Relaxed point defects in CuInGeTe4 (I-4)

Each is one defect in a periodic cell, named by the atoms that it adds and removes. Nearby atoms may have rearranged, and its site needn't be the most stable one. Unless it was free, the lattice is the bulk crystal's, which may come from another functional.

Ge in place of one Cu atom (Cu7Ge9In8Te32, charge +2, atomic moments summing to 0.6 μB), relaxed in r2SCAN+rVV10:
56
Lattice="-12.3026 0 0 0 -12.3026 0 -6.1513 -6.1513 11.5808" pbc="T T T"
Cu -12.303 -6.139 0.016
In -9.168 -3.124 0.024
Ge -12.3 -0.086 0.026
In -3.125 -9.18 0.052
Te -4.663 -10.954 1.566
Te -7.648 -7.528 1.58
Te -1.496 -7.496 1.577
Te -4.688 -4.821 1.575
Te -10.837 -4.744 1.579
Te -7.649 -1.362 1.56
Te -10.713 -10.852 1.661
Te -1.718 -1.408 1.752
Ge -6.156 -9.239 2.89
Ge -6.185 -3.102 2.876
Ge -12.358 -9.177 2.951
Ge -12.279 -3.059 2.96
Te -4.471 -13.943 4.226
Te -14.018 -10.704 4.248
Te -7.85 -10.712 4.23
Te -4.446 -7.755 4.207
Te -10.584 -7.748 4.218
Te -13.988 -4.561 4.234
Te -7.889 -4.55 4.226
Te -10.589 -13.86 4.264
In -6.158 -6.153 5.734
Cu -9.217 -15.359 5.816
In -12.312 -12.285 5.827
In -6.134 -12.306 5.779
Cu -15.369 -9.198 5.805
Cu -9.229 -9.232 5.794
In -12.264 -6.138 5.789
Cu -15.374 -3.094 5.792
Te -4.563 -10.592 7.34
Te -13.838 -7.859 7.348
Te -7.706 -7.875 7.331
Te -4.591 -4.442 7.326
Te -13.905 -14.006 7.36
Te -7.728 -13.984 7.371
Te -10.73 -10.568 7.372
Te -10.695 -4.436 7.379
Ge -9.221 -6.194 8.632
Ge -15.329 -6.108 8.581
Ge -15.386 -12.295 8.679
Ge -9.227 -12.269 8.675
Te -16.988 -7.78 9.825
Te -7.532 -16.867 9.943
Te -13.675 -16.985 10.006
Te -17.11 -13.762 10.006
Te -10.919 -13.791 9.979
Te -13.657 -10.844 10.01
Te -7.52 -10.805 10.037
Te -10.924 -7.614 9.998
In -15.338 -15.31 11.503
Cu -12.304 -12.355 11.573
In -9.307 -9.286 11.552
Cu -12.307 -6.16 11.574

Ge in place of one In atom (Cu8Ge9In7Te32, charge -1), relaxed in r2SCAN+rVV10:
56
Lattice="-12.3026 0 0 0 -12.3026 0 -6.1513 -6.1513 11.5808" pbc="T T T"
Cu -12.287 -12.289 0.005
In -3.081 -9.204 0.012
Cu -0.049 -6.222 0.046
Cu -6.15 -6.144 0.005
Cu -6.199 -0.027 0.008
Te -4.679 -10.941 1.542
Te -10.811 -4.83 1.529
Te -1.474 -1.406 1.533
Te -10.775 -10.945 1.58
Te -7.641 -7.535 1.555
Te -4.672 -4.747 1.571
Te -7.715 -1.354 1.578
Te -1.509 -7.574 1.653
Ge -6.14 -9.223 2.886
Ge -12.267 -3.095 2.859
Ge -6.17 -3.037 2.906
Ge -12.311 -9.301 2.972
Te -10.631 -13.906 4.189
Te -4.41 -13.864 4.228
Te -14.081 -10.805 4.208
Te -7.836 -10.682 4.245
Te -4.449 -7.763 4.246
Te -10.564 -7.73 4.226
Te -13.983 -4.553 4.203
Te -7.867 -4.58 4.21
Ge -12.281 -12.262 5.805
In -6.134 -12.302 5.792
Cu -15.372 -9.281 5.801
Cu -9.183 -9.184 5.825
In -12.277 -6.146 5.768
In -6.148 -6.144 5.797
Cu -15.338 -3.071 5.783
Cu -9.243 -3.085 5.759
Te -7.753 -14.006 7.326
Te -13.906 -13.948 7.333
Te -13.869 -7.865 7.325
Te -4.552 -4.417 7.33
Te -4.612 -10.58 7.395
Te -10.686 -10.499 7.394
Te -7.723 -7.823 7.406
Te -10.747 -4.417 7.36
Ge -9.237 -12.259 8.641
Ge -15.361 -6.136 8.636
Ge -15.421 -12.312 8.676
Ge -9.241 -6.108 8.689
Te -13.663 -16.965 9.989
Te -7.522 -16.945 10.032
Te -17.106 -13.802 10.033
Te -10.912 -13.757 10.005
Te -7.52 -10.859 10.036
Te -13.699 -10.838 10.004
Te -17.061 -7.601 9.992
Te -10.934 -7.611 10.017
In -9.23 -9.234 11.547
In -15.379 -15.394 11.566
In -15.393 -9.235 11.566

In in place of one Te atom (Cu8Ge8In9Te31, charge +1), relaxed in r2SCAN+rVV10:
56
Lattice="-12.3026 0 0 0 -12.3026 0 -6.1513 -6.1513 11.5808" pbc="T T T"
Cu -6.142 -6.152 0.036
In -9.144 -9.402 0.056
In -3.06 -9.182 0.055
Cu -12.338 -6.194 0.093
Te -7.619 -1.367 1.484
Te -4.683 -10.912 1.57
Te -7.686 -7.519 1.568
Te -10.829 -4.737 1.588
Te -4.642 -4.747 1.584
Te -1.539 -1.26 1.597
In -10.569 -11.49 1.697
Te -1.416 -7.643 1.686
Ge -12.298 -2.986 2.846
Ge -12.268 -9.533 2.895
Ge -6.176 -9.2 2.879
Ge -6.151 -3.043 2.899
Te -10.639 -13.672 4.135
Te -4.467 -13.846 4.229
Te -7.92 -10.664 4.2
Te -10.662 -7.83 4.196
Te -13.966 -4.462 4.195
Te -7.889 -4.502 4.193
Te -14.156 -10.716 4.328
Te -4.484 -7.757 4.253
Cu -9.219 -15.254 5.72
In -12.283 -6.157 5.708
Cu -3.078 -15.337 5.778
In -6.192 -12.266 5.782
Cu -9.22 -9.176 5.826
In -6.17 -6.096 5.757
In -12.4 -12.197 5.853
Cu -3.182 -9.218 5.902
Te -13.882 -7.828 7.321
Te -10.723 -4.389 7.281
Te -4.576 -4.398 7.333
Te -13.868 -14.034 7.378
Te -7.74 -13.978 7.365
Te -10.712 -10.56 7.387
Te -7.7 -7.812 7.366
Te -4.635 -10.625 7.468
Ge -15.323 -6.082 8.601
Ge -9.188 -6.07 8.632
Ge -15.416 -12.385 8.726
Ge -9.244 -12.285 8.698
Te -13.589 -16.932 9.915
Te -7.491 -16.892 10.025
Te -10.919 -13.786 10.04
Te -13.678 -10.873 9.989
Te -16.97 -7.615 9.981
Te -10.888 -7.566 9.953
Te -7.523 -10.856 10.078
Te -17.062 -13.851 10.176
Cu -6.278 -6.358 11.416
Cu -12.277 -18.416 11.522
In -9.235 -9.186 11.535
In -15.336 -9.284 11.559

In in place of one Te atom (Cu8Ge8In9Te31, charge -1), relaxed in r2SCAN+rVV10:
56
Lattice="-12.3026 0 0 0 -12.3026 0 -6.1513 -6.1513 11.5808" pbc="T T T"
Cu -0.065 -6.216 0.038
In -9.206 -3.099 0.023
In -3.082 -3.071 0.025
In -9.463 -9.464 0.137
In -3.045 -9.169 0.056
Te -7.711 -7.505 1.401
Te -4.718 -10.885 1.542
Te -10.844 -4.789 1.559
Te -4.579 -4.838 1.599
Te -7.694 -1.323 1.575
Te -1.442 -7.598 1.692
Te -1.514 -1.348 1.676
In -10.37 -11.705 1.805
Ge -12.125 -9.505 2.767
Ge -6.231 -9.129 2.783
Ge -12.297 -3.096 2.93
Ge -6.149 -3.104 2.854
Te -4.477 -13.891 4.216
Te -7.939 -10.625 4.159
Te -10.631 -7.753 4.199
Te -4.513 -7.733 4.194
Te -7.889 -4.576 4.18
Te -14.06 -10.66 4.25
Te -13.979 -4.533 4.31
Te -10.645 -13.933 4.366
In -6.183 -12.244 5.719
Cu -3.106 -15.338 5.823
In -12.421 -12.251 5.81
Cu -3.146 -9.178 5.799
Cu -9.221 -9.139 5.818
In -12.231 -6.162 5.811
In -6.196 -6.145 5.771
Cu -9.145 -3.112 5.852
Te -10.713 -10.59 7.327
Te -13.909 -7.826 7.33
Te -4.619 -4.43 7.348
Te -13.932 -13.966 7.414
Te -7.68 -13.967 7.36
Te -4.654 -10.53 7.352
Te -7.68 -7.871 7.414
Te -10.649 -4.464 7.416
Ge -15.323 -6.065 8.642
Ge -9.223 -12.279 8.665
Ge -15.428 -12.229 8.706
Ge -9.165 -6.157 8.753
Te -13.671 -16.87 9.947
Te -10.891 -13.793 9.986
Te -13.642 -10.765 10.013
Te -16.984 -7.636 9.979
Te -7.448 -16.944 10.116
Te -17.025 -13.756 10.078
Te -7.533 -10.829 10.057
Te -10.926 -7.62 10.06
Cu -12.371 -18.398 11.537
Cu -6.262 -6.439 11.497
Cu -12.233 -12.291 11.554

In in place of one Te atom (Cu8Ge8In9Te31, charge -3), relaxed in r2SCAN+rVV10:
56
Lattice="-12.3026 0 0 0 -12.3026 0 -6.1513 -6.1513 11.5808" pbc="T T T"
In -2.993 -9.259 0.036
Cu -12.306 -6.312 0.035
In -9.161 -9.399 0.088
Te -4.663 -10.941 1.508
Te -10.832 -4.803 1.525
Te -7.656 -1.386 1.531
Te -7.648 -7.544 1.557
Te -4.659 -4.746 1.569
Te -1.454 -7.636 1.692
Te -1.49 -1.345 1.657
In -10.488 -11.441 1.782
Ge -12.253 -9.486 2.887
Ge -6.159 -3.063 2.895
Ge -6.074 -9.181 3.036
Ge -12.331 -3.15 3.107
Te -10.513 -13.523 4.037
Te -8.079 -10.76 4.077
Te -4.228 -7.415 4.198
Te -14.335 -4.836 4.179
Te -7.883 -4.502 4.229
Te -4.501 -13.894 4.278
Te -10.715 -7.785 4.262
Te -14.129 -10.643 4.351
Cu -9.206 -15.209 5.715
In -6.268 -12.215 5.719
In -12.394 -6.097 5.748
In -12.383 -12.278 5.765
Cu -9.232 -9.219 5.785
In -6.149 -6.154 5.78
Cu -3.115 -3.154 5.787
Cu -3.162 -9.061 5.861
Te -10.74 -4.356 7.214
Te -13.87 -14.058 7.304
Te -10.732 -10.617 7.335
Te -4.639 -10.606 7.341
Te -7.723 -7.839 7.339
Te -7.732 -13.948 7.378
Te -13.869 -7.825 7.423
Te -4.623 -4.433 7.412
Ge -9.253 -12.279 8.71
Ge -15.35 -6.102 8.678
Ge -15.383 -12.347 8.807
Ge -9.229 -6.083 8.794
Te -13.484 -10.648 9.917
Te -11.07 -7.849 9.932
Te -13.588 -16.974 9.97
Te -7.246 -16.757 10.075
Te -17.149 -14.081 10.124
Te -10.889 -13.797 10.072
Te -7.524 -10.891 10.114
Te -16.975 -7.619 10.085
Cu -6.239 -6.281 11.529
Cu -12.267 -6.225 11.515
Cu -12.314 -12.261 11.565
In -15.303 -9.364 11.573
In -9.23 -9.153 11.57

In in place of one Te atom (Cu8Ge8In9Te31, charge -4, atomic moments summing to 0.6 μB), loosely relaxed in r2SCAN+rVV10:
56
Lattice="-12.3026 0 0 0 -12.3026 0 -6.1513 -6.1513 11.5808" pbc="T T T"
In -2.977 -9.269 0.026
Cu -12.305 -6.29 0.021
In -9.25 -9.343 0.235
Te -4.662 -10.933 1.502
Te -10.82 -4.792 1.521
Te -7.716 -1.354 1.539
In -10.53 -11.568 1.637
Te -7.575 -7.486 1.561
Te -4.643 -4.742 1.589
Te -1.493 -1.378 1.647
Te -1.447 -7.628 1.674
Ge -12.197 -9.494 2.818
Ge -6.184 -3.056 2.883
Ge -6.081 -9.172 3.038
Ge -12.306 -3.142 3.125
Te -10.485 -13.555 4.148
Te -8.091 -10.791 4.068
Te -10.693 -7.783 4.236
Te -4.227 -7.426 4.197
Te -14.298 -4.82 4.189
Te -4.507 -13.896 4.263
Te -14.084 -10.631 4.333
Te -7.883 -4.489 4.263
In -6.274 -12.221 5.704
In -12.367 -6.117 5.745
Cu -9.223 -15.222 5.775
In -12.382 -12.284 5.783
Cu -9.234 -9.237 5.769
Cu -3.145 -9.073 5.848
In -6.153 -6.173 5.777
Cu -3.114 -3.149 5.783
Te -13.901 -14.041 7.32
Te -10.724 -10.617 7.348
Te -4.639 -10.609 7.312
Te -7.733 -7.859 7.328
Te -10.737 -4.409 7.26
Te -7.711 -13.954 7.395
Te -13.884 -7.8 7.42
Te -4.63 -4.439 7.396
Ge -9.229 -12.273 8.709
Ge -15.35 -6.071 8.704
Ge -15.392 -12.317 8.803
Ge -9.23 -6.113 8.835
Te -13.481 -10.636 9.934
Te -13.649 -16.906 10.021
Te -10.868 -13.801 10.048
Te -11.125 -7.85 9.967
Te -17.008 -7.69 9.959
Te -7.208 -16.778 10.108
Te -17.118 -14.016 10.091
Te -7.527 -10.857 10.113
Cu -12.255 -12.241 11.546
In -15.332 -9.327 11.548
Cu -6.231 -6.374 11.485
Cu -12.317 -6.19 11.527
In -9.258 -9.148 11.574

In in place of one Cu atom (Cu7Ge8In9Te32, charge +2), loosely relaxed in r2SCAN+rVV10:
56
Lattice="-12.3026 0 0 0 -12.3026 0 -6.1513 -6.1513 11.5808" pbc="T T T"
Cu -6.153 -12.307 0.011
Cu -6.152 -6.159 0
In -3.162 -9.163 0.057
In -9.156 -3.144 0.059
Te -4.662 -10.949 1.585
Te -7.63 -7.51 1.585
Te -1.488 -7.516 1.57
Te -10.822 -4.8 1.576
Te -4.672 -4.791 1.577
Te -7.648 -1.358 1.577
Te -10.641 -10.855 1.709
Te -1.638 -1.455 1.698
Ge -6.134 -9.213 2.902
Ge -6.169 -3.083 2.895
Ge -12.337 -9.185 2.95
Ge -12.261 -3.113 2.955
Te -10.593 -13.879 4.24
Te -14.009 -10.715 4.23
Te -7.832 -10.674 4.246
Te -10.598 -7.73 4.24
Te -4.425 -7.738 4.225
Te -14.021 -4.566 4.22
Te -7.869 -4.559 4.223
Te -4.477 -13.922 4.252
In -12.31 -12.302 5.812
In -6.157 -12.3 5.779
Cu -15.369 -9.226 5.796
Cu -9.231 -9.215 5.809
In -6.152 -6.154 5.753
In -12.317 -6.145 5.782
Cu -15.372 -3.085 5.802
Cu -9.231 -3.078 5.792
Te -7.753 -13.975 7.338
Te -4.551 -10.626 7.333
Te -4.577 -4.455 7.347
Te -10.752 -4.424 7.345
Te -13.874 -14.03 7.367
Te -10.733 -10.58 7.361
Te -13.855 -7.874 7.355
Te -7.721 -7.853 7.358
Ge -9.275 -6.168 8.605
Ge -15.337 -6.129 8.614
Ge -15.374 -12.322 8.67
Ge -9.241 -12.283 8.674
Te -7.62 -16.79 9.871
Te -16.995 -7.799 9.882
Te -13.67 -16.993 10.014
Te -17.094 -13.786 10.004
Te -10.948 -13.774 9.99
Te -13.668 -10.84 10
Te -7.513 -10.823 10.01
Te -10.929 -7.608 10.006
In -15.313 -15.305 11.518
In -9.29 -9.292 11.517
In -6.148 -18.438 11.572
Cu -6.155 -12.309 11.578

In in place of one Ge atom (Cu8Ge7In9Te32, charge -3), relaxed in r2SCAN+rVV10:
56
Lattice="-12.3026 0 0 0 -12.3026 0 -6.1513 -6.1513 11.5808" pbc="T T T"
In -9.138 -9.177 0.048
Cu -6.202 -6.227 0.014
In -3.001 -2.99 0.062
Te -1.595 -7.458 1.34
Te -10.741 -10.998 1.391
Te -7.626 -1.416 1.434
Te -4.681 -4.756 1.484
Te -4.667 -10.904 1.622
Te -10.84 -4.781 1.62
Te -7.599 -7.571 1.705
Te -1.431 -1.412 1.707
In -12.321 -9.202 2.832
Ge -6.163 -3.07 2.84
Ge -6.117 -9.257 3.234
Ge -12.267 -3.115 3.234
Te -4.497 -13.921 4.241
Te -10.361 -13.595 4.212
Te -8.133 -10.975 4.173
Te -4.184 -7.455 4.214
Te -14.257 -4.846 4.19
Te -7.848 -4.488 4.245
Te -14.106 -10.721 4.325
Te -10.542 -7.661 4.319
In -12.268 -12.247 5.741
In -6.068 -6.096 5.741
Cu -9.187 -15.243 5.818
In -6.289 -12.335 5.76
Cu -9.237 -9.32 5.8
In -12.393 -6.191 5.78
Cu -3.136 -3.19 5.762
Cu -15.384 -9.1 5.866
Te -13.876 -14.049 7.226
Te -7.666 -7.873 7.249
Te -4.622 -10.62 7.281
Te -10.717 -4.443 7.264
Te -10.776 -10.558 7.428
Te -7.711 -14.011 7.518
Te -13.858 -7.865 7.505
Te -4.623 -4.405 7.463
Ge -15.379 -12.335 8.572
Ge -9.201 -6.166 8.574
Ge -9.271 -12.265 8.718
Ge -15.378 -6.12 8.724
Te -7.552 -17.042 10.017
Te -13.637 -16.928 10.002
Te -17.012 -13.758 10.03
Te -10.986 -13.806 9.971
Te -13.708 -10.885 9.987
Te -7.545 -10.731 9.969
Te -17.074 -7.698 9.959
Te -10.86 -7.613 10.001
In -9.303 -15.434 11.538
Cu -6.132 -12.207 11.498
Cu -6.185 -6.286 11.547
Cu -12.248 -18.407 11.556
In -15.44 -9.325 11.569

One interstitial Cu atom (Cu17Ge16In16Te64, charge +1), relaxed in r2SCAN+rVV10:
113
Lattice="0 -12.3026 -11.5808 -12.3026 0 -11.5808 12.3026 0 -11.5808" pbc="T T T"
Te -1.709 -10.714 -30.526
Te -4.569 -10.6 -27.386
Te 1.589 -10.611 -27.404
Te -1.584 -7.849 -27.398
Ge -3.083 -12.297 -26.054
Te -4.797 -7.633 -24.769
Te 1.383 -7.648 -24.76
Te -1.356 -4.671 -24.775
Te -7.521 -10.818 -24.73
Te -1.36 -10.821 -24.749
Te 4.777 -10.828 -24.723
Cu -0.009 -12.301 -23.155
In -3.12 -9.261 -23.24
In -9.23 -9.244 -23.163
In 3.081 -9.221 -23.172
Cu 0.045 -6.115 -23.215
Cu -6.161 -12.295 -23.142
Cu 6.148 -6.155 -23.147
Cu 0.008 -0.012 -23.14
Te -1.469 -7.543 -21.712
Te -4.681 -4.758 -21.709
Te -10.803 -10.939 -21.572
Te -4.647 -10.923 -21.591
Te 1.46 -10.894 -21.6
Te 7.639 -10.923 -21.591
Te -7.652 -7.516 -21.591
Te 4.653 -7.527 -21.584
Te 1.501 -4.789 -21.599
Te -1.505 -1.382 -21.585
Ge -6.127 -9.199 -20.298
Ge 6.148 -9.228 -20.263
Ge 12.301 -9.232 -20.268
Cu -3.071 -6.151 -20.264
Ge -0.02 -3.11 -20.298
Ge -0.016 -9.22 -20.235
Ge -6.132 -3.08 -20.232
Te -7.81 -10.663 -18.941
Te -1.71 -10.72 -18.93
Te 4.44 -10.717 -18.948
Te -10.601 -7.748 -18.947
Te 1.708 -7.739 -18.941
Te 7.856 -7.746 -18.946
Te -7.855 -4.563 -18.94
Te 4.449 -4.556 -18.945
Te -4.437 -1.583 -18.928
Te 1.662 -1.644 -18.943
Te -4.447 -7.76 -18.809
Te -1.7 -4.547 -18.804
In 6.138 -12.294 -17.372
Cu -9.224 -9.221 -17.372
Cu 3.07 -9.237 -17.372
Cu 9.225 -9.23 -17.374
In 6.148 -6.156 -17.393
Cu 3.07 -3.087 -17.369
In -0.008 -0.004 -17.389
Cu -3.024 -9.28 -17.3
In 0.037 -6.207 -17.31
In -6.183 -6.102 -17.316
Cu -3.128 -3.03 -17.298
Te -4.578 -10.617 -15.771
Te 1.581 -10.601 -15.795
Te -7.737 -7.857 -15.792
Te 4.557 -7.85 -15.817
Te -10.711 -4.452 -15.814
Te 7.727 -4.45 -15.815
Te 1.585 -4.447 -15.783
Te -7.735 -1.701 -15.798
Te -1.574 -1.688 -15.775
Te 4.559 -1.692 -15.824
Te -1.576 -7.87 -15.746
Te -4.579 -4.437 -15.745
Ge 3.074 -6.16 -14.474
Ge 9.223 -6.15 -14.507
Ge -9.221 -6.144 -14.479
Ge -9.227 0 -14.471
Ge 3.076 0 -14.481
Ge 9.235 -0.01 -14.472
Ge -3.077 -6.155 -14.446
Te 4.772 -4.655 -13.177
Te 7.512 -1.485 -13.163
Te -1.369 -10.839 -13.13
Te -4.781 -7.638 -13.133
Te 1.377 -7.634 -13.129
Te -7.524 -4.671 -13.136
Te -1.372 -4.67 -13.137
Te -10.931 -1.486 -13.147
Te -4.78 -1.468 -13.129
Te 1.378 -1.474 -13.135
In 9.275 -3.045 -11.656
In -3.07 -9.232 -11.581
Cu -0.001 -6.152 -11.565
Cu 6.105 -6.19 -11.626
In -9.22 -3.063 -11.586
In -3.078 -3.074 -11.581
In 3.075 -3.084 -11.588
Cu 6.158 -0.003 -11.576
Te -1.494 -7.529 -10.005
Te -4.661 -4.774 -10.009
Te 1.495 -4.775 -10.007
Te -7.655 -1.363 -9.991
Te -1.49 -1.378 -10.006
Te 4.691 -1.405 -10.015
Ge -6.152 -3.073 -8.689
Ge 0.004 -3.075 -8.682
Te -1.703 -4.557 -7.363
Te -4.443 -1.592 -7.369
Te 1.716 -1.587 -7.372
In 0.004 -6.149 -5.811
Cu -3.078 -3.077 -5.794
Cu 3.079 -3.07 -5.792
In -6.139 -0.002 -5.807
In 0.018 -0.01 -5.794
Te -1.584 -1.701 -4.233

Ge in place of one In atom (Cu16Ge17In15Te64, charge +1), relaxed in r2SCAN+rVV10:
112
Lattice="0 -12.3026 -11.5808 -12.3026 0 -11.5808 12.3026 0 -11.5808" pbc="T T T"
Te -1.625 -10.79 -30.425
Cu 3.046 -9.265 -28.956
Cu -3.046 -9.252 -28.938
Te 1.51 -10.69 -27.466
Te -4.569 -10.598 -27.379
Te -1.575 -7.839 -27.378
Ge 3.066 -6.165 -26.064
Ge -3.049 -12.251 -26.049
Te 4.739 -10.824 -24.753
Te -7.513 -10.82 -24.74
Te -1.349 -10.796 -24.705
Te -4.781 -7.633 -24.727
Te 1.369 -7.644 -24.716
Te -1.37 -4.669 -24.733
Cu 6.137 -12.297 -23.168
In -3.08 -9.211 -23.155
Cu -6.153 -6.151 -23.154
Cu 6.151 -6.151 -23.157
In 3.073 -9.228 -23.147
Cu 0.004 -6.138 -23.143
Te -10.789 -10.946 -21.623
Te -4.661 -10.922 -21.594
Te 1.495 -10.93 -21.576
Te 7.648 -10.918 -21.61
Te -7.647 -7.524 -21.588
Te -1.49 -7.518 -21.579
Te 4.673 -7.529 -21.584
Te -4.659 -4.772 -21.594
Te 1.491 -4.729 -21.578
Te -1.514 -1.35 -21.62
Ge -12.261 -9.261 -20.276
Ge -6.147 -9.219 -20.267
Ge -0.001 -9.226 -20.262
Ge 6.162 -9.232 -20.26
Ge 6.141 -3.066 -20.261
Ge -0.04 -3.039 -20.279
Te 1.71 -7.743 -18.951
Te -4.454 -1.582 -18.956
Te -7.846 -10.718 -18.949
Te -1.704 -10.706 -18.934
Te 4.453 -10.704 -18.93
Te -10.6 -7.755 -18.944
Te 7.878 -7.761 -18.931
Te -4.442 -7.741 -18.939
Te -7.858 -4.559 -18.935
Te -1.699 -4.547 -18.947
Te 4.428 -4.539 -18.928
Te 1.628 -1.511 -18.847
In -6.141 -12.294 -17.375
Cu -3.08 -9.229 -17.363
Cu 3.072 -9.223 -17.367
In -6.15 -6.153 -17.381
In 0.007 -6.157 -17.392
In 6.154 -6.151 -17.371
Cu -9.224 -3.073 -17.363
Cu 3.043 -3.051 -17.358
Cu 9.229 -3.079 -17.366
Cu -3.052 -3.042 -17.383
Ge 0.001 -0.001 -17.374
Te -1.514 -1.614 -15.892
Te -4.572 -10.597 -15.79
Te 1.585 -10.602 -15.803
Te -7.757 -7.874 -15.811
Te 4.565 -7.85 -15.803
Te -1.587 -7.839 -15.813
Te -10.718 -4.456 -15.807
Te 1.568 -4.458 -15.794
Te -4.549 -4.424 -15.81
Te 7.734 -4.446 -15.798
Te -7.731 -1.698 -15.796
Te 4.566 -1.699 -15.804
Ge 3.079 -12.298 -14.481
Ge 3.077 -6.151 -14.475
Ge -3.065 -6.134 -14.484
Ge 9.222 -6.149 -14.473
Ge 3.05 -0.052 -14.463
Te -1.365 -10.814 -13.171
Te -4.774 -7.611 -13.161
Te -7.525 -4.689 -13.164
Te 4.78 -4.669 -13.15
Te -10.933 -1.485 -13.17
Te -4.737 -1.477 -13.169
Te 7.518 -1.476 -13.154
Te 1.372 -7.633 -13.148
Te -1.366 -4.658 -13.137
Te 1.348 -1.508 -13.121
In -3.076 -9.227 -11.621
In 3.093 -9.219 -11.605
Cu -0.008 -6.168 -11.561
In -9.223 -3.074 -11.622
In -3.069 -3.076 -11.566
In 3.081 -3.094 -11.574
In 9.216 -3.082 -11.606
Cu -6.14 -0.006 -11.59
Cu -0.001 0 -11.557
Te -1.494 -7.569 -9.99
Te -4.675 -4.769 -10.005
Te 1.485 -4.782 -10.002
Te -7.653 -1.377 -10.027
Te -1.497 -1.37 -9.992
Te 4.654 -1.375 -10.009
Ge 0.001 -3.076 -8.68
Ge 6.146 -3.08 -8.688
Te -1.709 -4.559 -7.365
Te -4.451 -1.597 -7.352
Te 1.706 -1.596 -7.357
In -0.004 -6.143 -5.808
In 0.003 0 -5.801
In 6.149 -0.007 -5.798
Te -1.585 -1.696 -4.226
Ge -3.075 0 -2.9
Cu 0.001 0.001 -0.02

In in place of one Ge atom (Cu16Ge15In17Te64, charge -1), relaxed in r2SCAN+rVV10:
112
Lattice="0 -12.3026 -11.5808 -12.3026 0 -11.5808 12.3026 0 -11.5808" pbc="T T T"
Te -1.823 -10.805 -30.459
In -6.126 -12.298 -28.963
In -0.053 -12.287 -28.956
Cu -3.126 -9.254 -28.901
Te 1.588 -10.598 -27.406
Te -1.596 -7.853 -27.406
Te -4.608 -10.606 -27.319
Ge 3.059 -12.291 -26.068
Ge -3.064 -6.162 -26.063
Te -7.511 -10.827 -24.772
Te -1.377 -10.83 -24.739
Te 4.773 -10.827 -24.732
Te -4.775 -7.629 -24.722
Te 1.377 -7.63 -24.736
Te -1.374 -4.672 -24.725
In -9.233 -9.284 -23.182
In -3.077 -9.24 -23.175
In 3.081 -9.22 -23.176
Cu 0.006 -6.153 -23.155
In -3.069 -3.073 -23.163
Cu -6.181 -12.297 -23.143
Cu 6.176 -6.163 -23.143
Te -10.698 -11.049 -21.652
Te -4.662 -10.93 -21.592
Te 1.489 -10.919 -21.602
Te 7.642 -10.902 -21.621
Te -7.65 -7.553 -21.615
Te -1.493 -7.533 -21.598
Te 4.658 -7.525 -21.585
Te -4.669 -4.768 -21.596
Te 1.492 -4.766 -21.591
Te -1.477 -1.372 -21.601
Ge -6.155 -9.228 -20.27
Ge -0.001 -9.228 -20.265
Ge 6.154 -9.229 -20.267
Ge -6.155 -3.075 -20.255
Ge -0.004 -3.075 -20.26
Te -7.872 -4.574 -18.963
Te -4.433 -1.58 -18.967
Te -7.855 -10.692 -18.918
Te -1.699 -10.707 -18.924
Te 4.453 -10.711 -18.933
Te 1.699 -7.751 -18.927
Te 7.853 -7.763 -18.918
Te -4.453 -7.746 -18.939
Te -10.48 -7.643 -18.882
Te -1.708 -4.561 -18.932
Te 4.448 -4.548 -18.932
Te 1.676 -1.594 -18.912
Cu -3.078 -9.222 -17.358
Cu 3.073 -9.236 -17.357
In -12.25 -6.169 -17.368
In -6.175 -6.162 -17.384
In -0.009 -6.155 -17.369
In 6.149 -6.154 -17.381
Cu -9.237 -3.101 -17.37
Cu -3.073 -3.056 -17.371
Cu 3.071 -3.071 -17.356
Cu 9.223 -3.083 -17.356
Cu -9.183 -9.2 -17.324
Te -4.565 -10.611 -15.799
Te 1.583 -10.608 -15.783
Te -1.589 -7.847 -15.786
Te 4.557 -7.842 -15.799
Te 1.584 -4.458 -15.798
Te 7.73 -4.46 -15.79
Te -10.719 -4.444 -15.76
Te -4.587 -4.44 -15.833
Te -7.724 -1.711 -15.838
Te -1.59 -1.704 -15.771
Te 4.564 -1.69 -15.796
Te -7.701 -7.847 -15.744
Ge -3.063 -12.292 -14.46
Ge 3.057 -6.164 -14.457
Ge -9.207 -6.137 -14.457
Ge -3.095 -6.132 -14.493
Ge -9.212 -0.023 -14.491
Ge -3.099 -0.018 -14.458
Te -4.793 -7.632 -13.188
Te 4.77 -4.67 -13.151
Te -1.378 -4.627 -13.218
Te -10.925 -1.527 -13.208
Te -1.366 -10.832 -13.117
Te 1.363 -7.625 -13.112
Te -7.509 -4.661 -13.11
Te -4.793 -1.496 -13.106
Te 1.37 -1.479 -13.145
Te 7.53 -1.483 -13.149
In -3.068 -9.176 -11.601
Cu 6.143 -6.152 -11.577
Cu -0.048 -6.101 -11.617
In -9.23 -3.053 -11.58
In -3.069 -3.104 -11.581
In 3.066 -3.079 -11.586
Cu -12.267 -0.055 -11.615
Cu -0.01 -0.004 -11.573
Cu 6.15 -0.003 -11.58
Te -1.617 -7.398 -10.067
Te -4.635 -4.799 -9.979
Te 1.468 -4.776 -10.031
Te -1.497 -1.386 -10.004
Te 4.658 -1.379 -10.012
Te -7.675 -1.349 -9.975
In -0.002 -9.222 -8.701
Ge -6.155 -3.077 -8.706
Ge -0.001 -3.083 -8.679
Te -4.453 -1.607 -7.356
Te 1.707 -1.597 -7.359
Te -1.68 -4.561 -7.323
In -6.153 -0.001 -5.803
In 0.011 -0.004 -5.79
Te -1.591 -1.692 -4.222
